Relaxed structures: amorphous C44Si29N19H8 at 2.088 g/cm³

A learned potential made each cell by melting and quenching, and DFT then relaxed it at 0 K.

A cell of the glass, at a fixed density (C46H8N20Si30), relaxed in r2SCAN+rVV10:
104
Lattice="11.0211 0 0 0 11.0211 0 0 0 11.0211" pbc="T T T"
N 7.188 3.572 0.117
N 0.229 2.194 0.167
C 3.457 8.626 0.168
C 10.23 8.598 0.249
Si 1.314 3.535 0.399
C 9.303 5.516 0.434
N 6.767 8.605 0.367
Si 8.032 7.173 0.468
C 8.788 0.617 0.749
Si 6.127 2.436 0.972
Si 8.366 4.192 1.198
Si 10.157 1.656 1.31
C 10.956 8.906 1.318
C 3.515 9.27 1.445
Si 1.572 9.979 1.411
C 3.206 4.996 1.688
Si 6.449 9.418 1.814
C 2.236 4.067 1.917
Si 7.402 0.576 2
N 9.408 3.042 1.975
C 8.289 7.28 2.346
C 4.597 9.341 2.33
C 4.297 5.209 2.698
Si 9.661 8.513 2.708
C 10.831 0.782 2.762
Si 5.605 3.891 2.784
C 0.851 10.962 2.796
H 2.202 3.559 2.884
C 7.441 4.394 2.934
C 7.727 8.624 2.978
Si 8.311 2.819 3.263
Si 8.311 5.904 3.612
C 8.36 1.048 3.694
H 0.953 10.426 3.734
C 4.214 5.679 3.935
C 9.9 0.806 3.95
C 5.278 2.695 4.081
Si 4.619 9.765 4.134
C 5.39 1.471 4.304
C 10.026 5.748 4.423
H 10.003 10.86 4.445
C 5.687 0.169 4.566
Si 10.636 7.538 4.616
H 10.246 1.542 4.693
C 2.88 9.947 4.677
Si 7.192 8.442 4.771
N 5.444 8.508 5.017
Si 7.461 0.261 5.145
N 4.272 5.977 5.106
C 10.379 4.713 5.225
C 7.567 6.652 5.18
Si 1.598 8.735 5.337
C 2.88 10.97 5.489
N 8.164 9.717 5.583
C 10.702 3.775 6.001
Si 4.418 7.478 5.995
Si 9.766 9.162 6.21
N 0.457 9.774 6.171
N 2.928 0.887 6.253
H 8.132 2.496 6.32
C 7.346 5.941 6.274
N 2.689 7.785 6.251
C 7.7 1.508 6.486
C 0.089 2.817 6.841
H 7.157 8.375 7.1
C 7.165 5.213 7.304
C 7.252 1.122 7.637
C 0.508 1.921 7.592
C 4.643 7.628 7.827
Si 3.047 0.96 7.945
N 9.843 9.427 7.94
Si 0.525 10.015 7.893
Si 2.755 7.689 7.982
H 7.252 3.36 8.183
C 7.051 8.304 8.175
C 6.983 4.409 8.341
H 0.746 6.28 8.31
C 1.099 0.888 8.378
N 4.205 2.159 8.41
C 5.764 7.982 8.617
N 1.82 9.091 8.608
C 6.836 0.546 8.731
C 1.727 6.384 8.795
Si 8.506 9.132 9.042
N 3.853 10.787 9.003
Si 5.127 0.912 9.312
C 7.84 10.803 9.523
Si 4.017 2.993 9.917
Si 2.752 9.786 9.887
C 1.845 5.787 10.008
Si 6.4 4.735 10.088
Si 1.355 1.318 10.23
N 4.627 4.592 10.207
N 2.406 2.733 10.353
Si 5.744 7.655 10.433
C 9.261 8.245 10.476
C 8.386 0.266 10.593
C 0.729 5.132 10.673
N 6.756 6.275 10.679
N 5.073 1.839 10.773
N 1.766 10.808 10.903
C 10.495 5.406 10.998
Si 3.499 5.744 10.968
N 4.121 7.373 10.951

A cell of the glass, at a fixed density (C48H9N21Si32), relaxed in r2SCAN+rVV10:
110
Lattice="11.225 0 0 0 11.225 0 0 0 11.225" pbc="T T T"
Si 0.23 4.764 0.246
C 10.226 9.093 0.74
N 3.166 7.467 0.829
C 8.558 1.143 0.935
Si 2.939 9.232 0.868
Si 1.596 0.598 1.037
Si 10.195 2.22 1.013
C 0.02 9.541 1.257
Si 4.767 3.291 1.389
Si 7.782 4.269 1.379
C 3.369 0.566 1.626
C 1.294 10.013 1.594
Si 7.009 7.201 1.717
C 4.449 1.417 1.766
N 0.476 1.739 1.775
N 9.322 3.488 1.766
N 6.486 3.193 1.863
N 0.482 4.712 1.974
N 3.766 4.71 1.989
Si 3.927 6.501 2.093
C 3.752 10.42 2.133
C 5.591 0.606 2.27
Si 7.162 1.618 2.342
C 8.052 5.845 2.255
N 5.394 7.354 2.341
C 5.165 10.509 2.523
H 7.329 8.597 2.589
Si 2.114 4.804 2.718
Si 10.237 4.308 2.99
Si 5.711 8.833 3.246
C 9.037 5.738 3.336
Si 2.058 10.26 3.319
Si 1.01 2.113 3.445
C 2.554 6.473 3.356
N 2.071 3.503 3.82
N 7.951 1.403 3.912
C 2.215 7.588 3.916
C 1.766 0.635 4.088
Si 9.662 1.091 4.246
C 10.65 2.845 4.176
C 9.189 6.536 4.424
C 2.096 8.771 4.468
H 8.508 7.358 4.64
H 5.072 7.223 4.842
C 4.801 3.242 4.882
C 5.309 8.287 4.913
C 5.763 2.527 5.123
H 10.008 6.386 5.124
Si 3.051 3.596 5.223
Si 7.068 1.325 5.45
C 10.793 2.712 5.591
Si 2.206 0.716 5.765
C 4.949 8.869 6.113
C 6.588 10.868 6.065
N 2.677 2.255 6.337
Si 2.253 8.844 6.345
H 7.506 9.039 6.543
C 7.694 10.117 6.475
H 1.746 4.922 6.632
C 5.4 10.141 6.606
C 11.003 2.156 6.681
C 2.856 4.839 6.655
N 8.029 1.936 6.798
C 1.975 10.563 6.794
C 8.922 10.499 7.028
C 3.973 8.288 7.074
H 5.028 2.183 7.224
N 1.589 7.431 7.266
H 9.263 8.408 7.27
Si 3.169 6.547 7.502
C 9.714 9.393 7.452
Si 3.083 3.242 7.686
Si 7.643 3.289 7.76
Si 9.097 0.954 7.852
N 4.821 2.885 7.936
C 10.977 1.488 7.966
C 5.103 10.2 7.979
Si 0.73 10.979 7.992
C 10.919 9.474 8.074
C 5.971 3.477 8.421
C 4.178 9.099 8.429
N 8.963 3.954 8.454
Si 0.511 7.897 8.555
C 5.911 10.939 8.83
N 2.147 3.185 9.145
H 4.814 8.476 9.086
C 6.974 0.131 9.29
C 3.771 5.994 9.359
Si 0.641 2.263 9.537
C 8.184 0.771 9.555
C 1.594 11.002 9.592
C 5.246 6.087 9.811
Si 9.916 7.068 9.834
Si 2.733 9.507 9.784
N 1.654 8.076 9.876
Si 3.083 4.342 10.135
Si 5.975 4.34 10.052
Si 9.15 4.275 10.052
C 6.036 6.968 10.382
C 1.318 0.788 10.456
C 8.373 7.831 10.547
N 10.181 5.539 10.629
Si 2.529 6.791 10.604
N 10.741 3.117 10.737
C 8.408 0.966 10.886
N 4.558 3.686 10.905
N 7.575 4.3 10.853
N 1.779 5.23 10.887
C 7.049 7.504 11.068
C 9.491 8.381 11.058

A cell of the glass, at a fixed density (C47H8N20Si31), relaxed in r2SCAN+rVV10:
106
Lattice="11.1079 0 0 0 11.1079 0 0 0 11.1079" pbc="T T T"
C 5.232 8.058 0.413
C 5.61 1.936 0.475
C 0.838 3.565 0.476
C 5.029 6.71 0.599
H 2.991 8.991 0.564
N 7.877 6.061 0.652
C 10.789 6.906 0.662
Si 9.158 0.091 1.232
C 0.677 10.432 1.188
C 7.973 1.476 1.295
C 6.65 1.316 1.486
N 8.394 9.617 1.527
N 0.274 6.641 1.639
C 2.78 9.1 1.63
C 10.839 0.203 1.812
C 5.216 8.441 1.894
C 1.463 9.588 1.987
C 5.369 6.777 2.128
Si 1.025 3.425 2.337
Si 7.191 6.155 2.341
Si 4.546 1.918 2.397
C 3.848 8.884 2.463
C 5.918 0.661 2.618
N 10.513 3.057 2.93
C 1.681 1.845 3.061
C 7.528 4.469 3.093
N 1.929 4.746 3.102
Si 8.382 8.935 3.09
Si 5.743 9.913 3.072
C 5.028 3.551 3.228
C 6.305 3.939 3.232
N 8.203 7.224 3.189
C 2.906 1.306 3.27
Si 10.979 1.342 3.253
Si 0.828 6.05 3.322
C 4.472 6.386 3.32
H 3.638 7.095 3.292
H 6.468 0.917 3.538
Si 9.408 4.087 3.735
Si 0.793 9.004 3.667
Si 3.664 4.794 3.825
N 10.339 5.628 3.858
C 4.049 9.498 3.875
N 9.986 8.807 4.032
N 1.428 7.428 4.142
N 7.147 9.606 4.087
H 5.037 6.673 4.229
Si 9.377 6.978 4.437
Si 2.878 10.874 4.467
N 9.993 0.872 4.626
C 1.113 10.23 4.999
Si 10.338 10.335 5.18
N 9.191 3.501 5.365
C 3.997 8.889 5.475
Si 2.499 7.611 5.614
C 3.525 4.914 5.727
Si 6.842 9.352 5.84
Si 9.259 1.825 5.886
C 6.8 0.269 6.026
N 8.929 6.401 5.996
N 7.654 1.09 6.051
C 5.323 8.393 6.217
C 3.47 10.265 6.188
H 3.897 4.075 6.328
C 3.108 6.039 6.377
Si 9.28 4.791 6.528
Si 1.721 9.932 6.836
C 9.534 10.072 6.758
H 4.252 10.714 6.797
C 8.374 9.123 6.865
N 1.582 8.192 6.987
H 0.737 4.437 7.168
Si 8.496 7.379 7.446
N 9.948 1.812 7.505
C 10.885 4.755 7.587
N 8.387 4.203 7.94
C 3.082 6.213 7.888
Si 5.519 7.495 7.856
Si 10.351 0.1 7.962
N 7.032 6.603 8.077
N 0.966 10.788 8.153
C 10.954 6.059 8.3
Si 9.844 3.324 8.431
Si 1.416 7.156 8.382
C 4.266 6.299 8.614
C 9.868 6.886 8.637
Si 7.323 5.108 8.908
N 10.172 10.941 9.651
C 0.967 8.353 9.851
Si 0.674 10.254 9.922
C 6.055 4.144 10
Si 5.859 8.962 9.995
Si 10.233 7.909 10.14
C 9.748 2.963 10.245
Si 4.584 5.455 10.327
C 5.362 10.708 10.327
C 8.97 11.097 10.443
Si 8.209 1.845 10.624
C 6.372 2.929 10.574
C 8 5.714 10.642
H 1.54 8.107 10.748
C 5.315 0.723 10.835
C 3.11 4.534 10.768
Si 8.224 9.351 10.838
C 10.833 3.202 10.929
C 2.041 3.988 11.015

A cell of the glass, at a fixed density (C45H9N19Si30), relaxed in r2SCAN+rVV10:
103
Lattice="10.9662 0 0 0 10.9662 0 0 0 10.9662" pbc="T T T"
C 6.439 8.999 0.04
Si 7.097 2.729 0.204
C 0.674 9.245 0.166
C 9.349 8.086 0.261
N 3.743 8.614 0.438
C 8.953 0.819 0.533
Si 5.246 7.583 0.454
Si 6.376 10.73 0.756
C 10.054 0.63 1.023
C 1.273 5.107 1.033
Si 5.202 3.579 1.648
C 1.051 9.306 1.618
Si 2.948 9.254 1.917
N 6.682 2.646 2.018
Si 9.607 7.628 2.004
C 5.239 6.584 2.103
Si 0.368 0.049 2.161
C 1.794 5.449 2.2
C 9.162 5.845 2.275
C 1.572 1.31 2.433
N 3.805 2.912 2.41
C 5.496 5.267 2.407
N 8.643 4.865 2.628
C 0.338 8.237 2.553
N 3.874 10.621 2.573
C 1.015 2.55 2.874
Si 3.229 1.248 3.036
Si 2.361 3.839 2.987
Si 5.555 10.378 2.952
N 3.1 8.03 3.125
Si 1.626 7.058 3.201
C 10.72 2.713 3.423
N 8.784 8.303 3.428
Si 4.669 7.534 3.622
N 10.412 10.727 3.62
Si 6.924 2.199 3.699
H 10.414 3.716 3.719
N 5.889 8.798 3.704
Si 10.308 9.074 3.966
N 5.936 0.634 4.14
Si 5.989 5.184 4.233
Si 9.991 1.306 4.327
Si 7.408 8.258 4.447
N 8.237 1.349 4.525
N 2.571 4.069 4.687
N 3.349 1.415 4.84
N 6.505 3.604 4.768
C 1.519 6.7 4.943
C 4.659 6.261 5.112
N 7.213 6.437 5.179
Si 7.173 0.196 5.354
Si 2.941 5.575 5.401
H 10.582 8.699 5.364
Si 4.446 0.266 5.673
Si 2.508 2.674 5.706
N 7.643 9.488 5.707
C 10.856 1.238 5.959
Si 8.845 5.893 6.238
C 1.646 6.471 6.249
Si 6.894 3.573 6.495
C 0.869 2.177 6.586
Si 5.864 6.38 6.559
H 10.018 10.332 6.692
C 10.696 0.199 6.839
C 6.179 0.686 6.935
N 8.384 4.386 6.97
C 3.547 3.316 7.053
H 1.04 6.727 7.116
C 7.044 1.879 7.216
C 4.51 3.999 7.379
Si 7.465 9.188 7.459
C 5.751 4.655 7.597
C 6.689 7.521 7.765
C 1.407 1.49 7.907
C 0.592 2.712 7.943
C 0.496 0.328 8.014
C 8.104 1.833 8.092
C 6.353 10.596 8.129
H 2.465 1.47 8.179
Si 8.841 3.487 8.497
H 10.625 8.575 8.491
C 10.697 3.477 8.781
C 8.713 9.565 8.884
H 2.86 10.817 8.977
Si 7.881 0.293 9.092
C 6.732 7.229 9.106
C 10.202 9.318 9.186
C 0.204 10.522 9.224
H 4.758 6.414 9.295
Si 6.202 4.617 9.653
Si 5.39 10.088 9.734
C 2.641 10.165 9.815
H 10.675 0.307 9.881
N 7.807 3.906 9.915
C 0.293 3.989 9.913
C 5.695 6.449 9.885
C 1.289 9.974 10.112
Si 7.893 8.359 10.152
C 3.731 9.493 10.3
C 10.377 8.798 10.629
C 7.67 0.931 10.899
N 5.544 3.512 10.876
C 0.807 4.535 10.936

A cell of the glass, at a fixed density (C46H8N20Si30), relaxed in r2SCAN+rVV10:
104
Lattice="11.0211 0 0 0 11.0211 0 0 0 11.0211" pbc="T T T"
C 5.32 8.641 0.094
N 4.24 5.797 0.249
C 3.408 10.233 0.229
Si 9.027 2.03 0.331
C 6.518 9.619 0.349
N 3.347 2.461 0.425
Si 0.419 5.159 0.482
Si 5.832 6.801 0.529
H 6.213 3.312 0.631
C 3.997 9.041 0.662
C 8.314 3.797 0.806
C 7.739 6.609 1.013
C 2.426 10.806 1.101
C 7.046 3.389 1.334
C 3.136 8.14 1.332
C 8.362 7.573 1.608
C 1.829 8.481 1.594
Si 2.956 1.384 1.82
Si 3.658 6.396 1.766
C 1.526 9.922 1.779
Si 9.851 3.882 1.979
Si 0.952 6.877 1.972
C 9.686 1.924 2.144
C 8.802 8.727 2.12
Si 7.291 9.69 2.058
N 5.234 6.575 2.376
N 4.515 1.177 2.541
N 2.28 5.663 2.537
N 1.727 2.36 2.606
C 0.477 10.465 2.595
N 7.214 0.255 2.679
C 6.83 3.078 2.735
Si 0.284 1.302 2.98
N 5.912 9.191 3.103
Si 8.091 1.639 3.193
N 0.018 7.594 3.243
Si 10.27 9.199 3.152
H 7.312 3.882 3.34
Si 5.542 10.925 3.311
Si 5.132 2.569 3.45
Si 2.201 4.038 3.371
Si 5.496 7.62 3.677
N 3.809 3.612 3.894
C 3.687 7.905 4.434
N 0.065 1.613 4.667
Si 0.807 7.363 4.695
N 2.554 7.897 4.735
C 0.976 4.383 4.825
N 8.301 1.712 4.947
C 5.409 0.276 5.016
N 6.321 6.762 4.979
C 5.338 1.832 5.188
C 0.531 5.615 5.179
Si 9.613 9.341 5.418
Si 3.796 2.919 5.595
Si 5.95 5.175 5.629
N 7.881 9.041 5.621
Si 9.825 1.319 5.742
Si 0.828 2.761 5.8
N 10.812 8.095 5.895
Si 6.486 10.181 5.959
Si 6.94 1.797 6.079
N 2.387 2.403 6.235
Si 7.352 7.528 6.213
C 4.353 4.644 6.424
Si 10.395 6.525 6.467
N 9.811 10.72 6.453
C 7.038 4.392 6.743
N 8.722 6.619 6.764
C 5.465 9.055 6.975
N 7.154 0.337 7.087
C 10.471 2.399 7.112
H 4.035 10.637 7.125
C 6.832 3.085 7.414
C 3.711 5.018 7.452
C 6.119 7.957 7.549
Si 8.688 0.074 7.681
C 4.522 9.825 7.661
H 5.832 2.902 7.846
Si 8.203 5.281 7.752
C 0.358 5.765 7.832
C 1.582 5.644 8.117
H 2.754 0.705 8.204
H 7.564 2.897 8.213
C 10.361 2.685 8.498
C 2.864 5.356 8.473
Si 10.206 4.528 8.678
C 5.839 7.669 8.893
C 4.417 9.698 9.038
C 2.76 0.488 9.268
C 7.356 5.706 9.343
C 8.973 0.719 9.364
C 9.729 1.923 9.537
C 5.129 8.645 9.629
C 6.419 6.615 9.703
H 2.003 0.989 9.859
H 10.227 6.572 9.908
C 3.596 10.622 9.854
Si 2.952 5.181 10.342
C 10.124 5.533 10.257
C 8.106 0.484 10.49
C 3.266 3.375 10.729
C 7.202 10.539 10.738
Si 8.375 5.363 10.831

A cell of the glass, at a fixed density (C46H8N20Si30), relaxed in r2SCAN+rVV10:
104
Lattice="11.0211 0 0 0 11.0211 0 0 0 11.0211" pbc="T T T"
Si 7.127 6.998 0.029
C 6.822 8.86 0.138
N 9.798 6.653 0.308
Si 2.969 0.417 0.424
N 5.782 6.008 0.377
C 0.84 3.093 0.529
H 10.867 3.564 0.499
C 4.614 0.962 0.73
C 0.656 9.658 0.664
Si 4.533 2.773 0.952
C 1.845 4.062 0.982
H 1.591 5.124 0.985
C 8.72 6.452 0.998
N 6.197 9.47 1.075
C 1.664 10.407 1.234
N 7.727 1.111 1.3
Si 6.136 0.154 1.431
H 0.013 9.143 1.39
N 6.037 3.379 1.57
C 2.938 3.517 1.847
Si 5.708 5.083 1.832
Si 7.383 2.475 2.324
Si 1.395 2.52 2.362
C 8.836 3.627 2.664
Si 8.49 5.501 2.714
C 1.732 10.63 2.681
Si 3.708 4.932 2.886
H 2.701 6.014 3.013
N 6.774 5.466 3.105
C 1.66 0.862 3.202
C 10.023 3.383 3.187
C 5.89 0.331 3.275
H 1.849 9.758 3.334
C 6.624 1.483 3.704
C 0.221 3.325 3.674
C 4.886 0.006 4.116
N 4.495 4.574 4.446
Si 6.262 4.678 4.625
Si 2.301 1.011 4.918
Si 8.925 6.121 4.933
C 3.891 11.013 4.945
C 6.608 1.808 5.05
H 4.963 8.806 5.324
N 2.504 2.596 5.549
C 6.678 3.075 5.498
Si 0.516 4.021 5.491
Si 3.348 4.202 5.67
C 1.866 5.27 5.726
C 9.454 7.699 5.697
H 6.553 0.973 5.756
C 10.032 5.049 5.945
C 7.27 5.624 5.875
C 4.429 8.032 5.881
C 6.624 6.961 6.141
Si 7.866 8.284 6.127
N 1.644 0.029 6.251
C 5.243 6.98 6.279
C 3.139 8.337 6.294
C 1.436 6.425 6.37
Si 3.148 10.15 6.415
C 9.163 4.189 6.679
H 4.766 6.114 6.743
Si 10.607 6.7 6.7
C 2.029 7.652 6.826
C 0.105 2.929 7.009
C 9.723 2.957 7.025
C 6.912 3.289 6.981
C 7.767 4.628 7.007
C 7.674 9.822 7.038
C 8.79 10.52 7.069
C 9.629 0.51 7.316
Si 2.658 2.419 7.312
N 3.816 3.776 7.3
C 8.962 1.82 7.351
Si 0.481 0.283 7.518
C 7.614 2.03 7.524
C 0.895 2.187 7.974
Si 5.338 3.465 8.021
C 4.058 10.413 8.038
C 5.298 10.01 8.131
C 6.639 9.955 8.224
Si 1.126 8.235 8.334
N 10.728 7.188 8.461
Si 6.7 0.967 8.635
N 0.72 9.916 8.657
Si 3.693 1.064 8.759
N 5.241 1.886 8.842
Si 7.438 5.255 8.789
N 5.741 4.876 8.954
N 7.855 6.83 9.41
C 2.557 7.323 9.444
Si 9.511 7.404 9.695
N 3.444 6.616 9.768
Si 7.719 9.747 9.788
N 7.725 0.422 9.886
C 8.315 4.049 9.853
N 9.339 9.138 9.925
N 2.401 1.092 9.996
Si 0.8 1.904 9.976
Si 10.782 10.125 10.133
Si 4.679 5.175 10.3
N 10.419 0.81 10.409
C 8.702 3.073 10.479
Si 8.76 1.316 10.907
